Relaxed surfaces of Sb4TeSe5 (P21/c)

Miller indices refer to the conventional cell with roughly a = 8.1 Å, b = 11.8 Å, c = 12.2 Å, beta = 90.2°. A slab's termination, or an adsorbate's site, needn't be the most stable one. Unless it was free, the lattice is the bulk crystal's, which may come from another functional.

A (001) slab (16 Sb, 20 Se and 4 Te atoms), relaxed in r2SCAN+rVV10:
40
Lattice="8.0733 0 0 0 11.8048 0 0 0 25.4901" pbc="T T F"
Se 3.017 9.674 7.11
Se 7.072 9.622 7.184
Te 5.047 6.443 7.731
Se 1.011 6.572 7.944
Sb 1.017 11.32 8.009
Sb 5.025 11.327 8.014
Se 3.04 1.563 9.086
Se 7.058 1.573 9.112
Sb 2.989 7.815 9.165
Sb 7.107 7.782 9.175
Sb 5.113 3.777 10.047
Sb 0.94 3.773 10.106
Se 1.024 10.337 10.377
Se 5.032 10.35 10.387
Se 7.062 5.256 11.169
Te 3.035 5.374 11.288
Sb 3.045 0.441 11.421
Sb 7.059 0.475 11.461
Se 5.059 2.289 12.238
Se 1 2.28 12.263
Se 7.068 8.182 13.227
Se 3.01 8.191 13.252
Sb 1.01 6.378 14.029
Sb 5.024 6.343 14.069
Te 5.034 11.277 14.202
Se 1.007 11.158 14.321
Se 3.036 4.448 15.103
Se 7.045 4.435 15.113
Sb 2.956 9.679 15.443
Sb 7.129 9.676 15.385
Sb 0.961 1.88 16.315
Sb 5.08 1.912 16.325
Se 1.01 7.476 16.378
Se 5.029 7.465 16.404
Se 7.057 0.67 17.546
Sb 3.044 5.425 17.476
Sb 7.052 5.417 17.481
Te 3.022 0.541 17.759
Se 0.997 3.72 18.306
Se 5.052 3.772 18.38

A (012) slab (32 Sb, 40 Se and 8 Te atoms), relaxed in r2SCAN+rVV10 with the first 40 atoms held:
80
Lattice="8.0733 0 0 0.0019 26.6367 0 0 0 27.8802" pbc="T T F"
Se 3.038 22.553 11.44
Se 7.056 22.546 11.452
Sb 0.931 9.264 12.649
Sb 5.111 9.288 12.606
Sb 1.017 14.037 12.733
Sb 5.028 14.016 12.749
Se 3.037 11.822 12.791
Se 7.055 11.817 12.804
Te 5.044 0.825 12.856
Se 3.013 15.984 12.872
Se 7.078 15.983 12.862
Se 1.014 0.858 13.007
Se 7.057 7.503 13.033
Sb 3.044 20.518 13.05
Te 3.027 7.36 13.093
Sb 7.055 20.517 13.076
Sb 5.112 24.153 13.414
Se 3.012 3.936 13.536
Se 7.077 3.945 13.53
Sb 0.932 24.131 13.458
Se 0.994 21.735 14.6
Se 5.06 21.744 14.594
Sb 2.959 1.526 14.716
Sb 7.139 1.548 14.672
Te 5.044 18.32 15.037
Sb 1.016 5.163 15.054
Sb 5.027 5.161 15.08
Se 1.015 18.176 15.097
Se 7.057 24.822 15.123
Se 0.993 9.696 15.268
Se 5.059 9.695 15.258
Se 1.016 13.863 15.326
Se 5.034 13.857 15.339
Te 3.028 24.855 15.275
Sb 7.054 11.643 15.398
Sb 3.043 11.663 15.382
Sb 2.96 16.392 15.524
Sb 7.14 16.416 15.481
Se 1.015 3.134 16.678
Se 5.033 3.126 16.69
Sb 5.109 25.394 7.247
Te 3.026 23.444 7.329
Sb 0.947 25.39 7.307
Se 3.033 1.401 7.394
Se 7.054 1.407 7.41
Sb 1.01 3.613 7.375
Sb 5.034 3.572 7.374
Se 3.016 5.546 7.368
Se 7.068 5.552 7.427
Se 7.064 23.64 7.461
Te 5.048 16.379 7.886
Se 1.008 16.557 8.034
Se 3.024 19.894 8.166
Se 7.068 19.918 8.153
Sb 2.982 17.572 9.43
Sb 7.109 17.597 9.41
Te 5.05 8.099 9.48
Se 1.004 7.871 9.613
Sb 1.017 21.229 9.61
Sb 5.032 21.249 9.627
Se 5.045 25.865 9.814
Se 1.016 3.444 9.942
Se 5.034 3.416 9.94
Se 1.009 25.864 9.873
Sb 3.035 1.239 9.972
Sb 7.057 1.227 9.985
Sb 2.988 6.142 9.969
Sb 7.104 6.155 9.997
Se 1.02 19.304 11.326
Se 5.035 19.3 11.317
Se 3.037 6.418 16.809
Se 7.051 6.415 16.803
Sb 3.037 4.505 18.5
Sb 7.056 4.512 18.502
Sb 0.963 8.13 18.734
Sb 5.087 8.131 18.731
Se 1.003 5.793 19.981
Se 5.049 5.788 19.99
Se 7.063 9.135 20.128
Te 3.023 9.304 20.287

A (011) slab (32 Sb, 40 Se and 8 Te atoms), relaxed in r2SCAN+rVV10:
80
Lattice="8.0733 0 0 0.0019 17.072 0 0 0 32.7927" pbc="T T F"
Te 5.055 12.933 7.726
Se 1.015 13.046 7.93
Se 3.03 16.23 8.991
Se 7.078 16.262 8.986
Te 3.031 2.76 9.066
Se 7.069 2.905 9.26
Sb 7.113 13.658 9.535
Sb 5.114 4.642 9.588
Sb 2.992 13.622 9.554
Sb 0.952 4.619 9.657
Se 3.038 7.101 10.555
Se 7.059 7.104 10.573
Sb 1.027 0.001 10.736
Sb 5.035 0.017 10.76
Sb 1.022 9.186 11.215
Sb 5.033 9.186 11.219
Se 1.028 14.741 11.862
Se 5.043 14.742 11.853
Se 3.021 11.006 11.951
Se 7.075 11.011 11.962
Se 1.013 4.244 12.239
Se 5.046 4.272 12.172
Se 3.044 0.718 12.911
Se 7.06 0.701 12.922
Sb 3.038 6.102 12.95
Sb 7.052 6.132 12.977
Se 1.016 8.208 13.604
Se 5.044 8.205 13.607
Sb 3.039 15.372 13.862
Sb 7.068 15.353 13.89
Sb 7.143 10.645 14.576
Sb 2.957 10.664 14.627
Se 0.999 12.446 14.767
Te 5.064 12.596 14.819
Sb 5.114 1.566 15.245
Sb 0.94 1.586 15.281
Te 5.038 4.88 15.551
Se 1.006 4.875 15.715
Se 5.07 16.031 15.739
Se 1.002 16.056 15.726
Se 7.064 1.794 17.077
Se 3.002 7.71 17.054
Se 7.069 7.685 17.066
Te 3.032 1.79 17.241
Sb 2.955 5.103 17.547
Sb 7.13 5.083 17.512
Te 3.007 11.146 17.973
Se 7.072 11.295 18.026
Sb 0.928 13.097 18.216
Sb 5.115 13.078 18.166
Sb 1.003 8.388 18.903
Sb 5.032 8.369 18.93
Se 3.027 15.536 19.185
Se 7.056 15.533 19.189
Sb 1.018 0.537 19.815
Sb 5.031 0.567 19.843
Se 1.01 5.969 19.871
Se 5.026 5.951 19.882
Se 3.024 2.397 20.621
Se 7.056 2.426 20.554
Se 0.997 12.73 20.831
Se 5.051 12.736 20.842
Se 3.029 8.999 20.94
Se 7.044 9 20.931
Sb 3.039 14.556 21.574
Sb 7.049 14.555 21.578
Sb 3.034 6.653 22.033
Sb 7.042 6.668 22.057
Se 1.012 16.637 22.22
Se 5.033 16.641 22.238
Sb 7.118 2.051 23.135
Sb 2.955 2.028 23.205
Sb 5.079 10.119 23.239
Sb 0.959 10.084 23.257
Se 1 3.765 23.533
Te 5.039 3.91 23.726
Se 0.994 7.479 23.807
Se 5.041 7.512 23.802
Se 7.057 10.696 24.863
Te 3.016 10.808 25.066
